Crystal record: SrVAlS4 (P4/nbm)

SrVAlS4 was modelled from SrGaAlS4 (P4/nbm; itself a constructed crystal) by replacing Ga by V.

Our DFT code relaxed the cell in HSE06, with our DFT code's soft PAW datasets, plane waves to 420 eV, Gaussian smearing of 0.02 eV. That geometry also served for G0W0@r2SCAN (VASP). A copy was also relaxed with r2SCAN (our DFT code).

Computing times, on virtual CPUs of a shared AMD EPYC server
Method | k-points | One run
HSE06 (our DFT code) | 4×4×5 | 77 s on 8 CPUs
r2SCAN (our DFT code) | 4×4×5 | 1.7 min on 1 CPU
r2SCAN+D3(BJ)-ATM (our DFT code) | 4×4×5 | 63 s on 1 CPU
G0W0@r2SCAN (VASP) | 2×2×2 | not given
evGW@r2SCAN (VASP) | 2×2×2 | not given
One run is the wall time to compute the 14-atom cell from scratch, at fixed geometry with those k-points, plus any analysis of its bands, orbitals and charges, which differs between methods.

The G0W0@r2SCAN gap is rough, as its basis and k-mesh aren't fully converged. The formation energy's elemental references include the S8 molecule. Bulk SrVAlS4 was computed with parallel spins. At its relaxed geometry under PBEsol, the lower of two antiparallel starts ends within 15 meV per magnetic atom, so the true order is left open.

The crystal is tetragonal, P4/nbm (No. 125, origin choice 1), with a = 7.484 Å, c = 6.059 Å. Its sites are Al 2c (0, 1/2, 0); S 8m (0.162, 0.338, 0.240); V 2d (0, 1/2, 1/2); Sr 2a (0, 0, 0). V has 4 S at 2.33 Å.

Property | HSE06 | G0W0@r2SCAN | r2SCAN
Band gap (eV) | 2.36 | 1.94 | 0.89
Formation energy (eV/atom) | −1.578 | n/a | −1.570
Spin moment per atom (μB) | 0.29 | n/a | 0.29
Volume per atom (Å³) | 24.24 | n/a | 24.14
Harmonic-mean electron mass (m_e) | 1.845 | n/a | 1.713

evGW@r2SCAN tends to overestimate gaps. The self-consistent evGW@r2SCAN in the program VASP gives a band gap of 2.81 eV. PBEsol in our DFT code disagrees on the band gap, giving 0.00 eV.

At 0 K, PBEsol in our DFT code finds no imaginary vibration at the zone centre.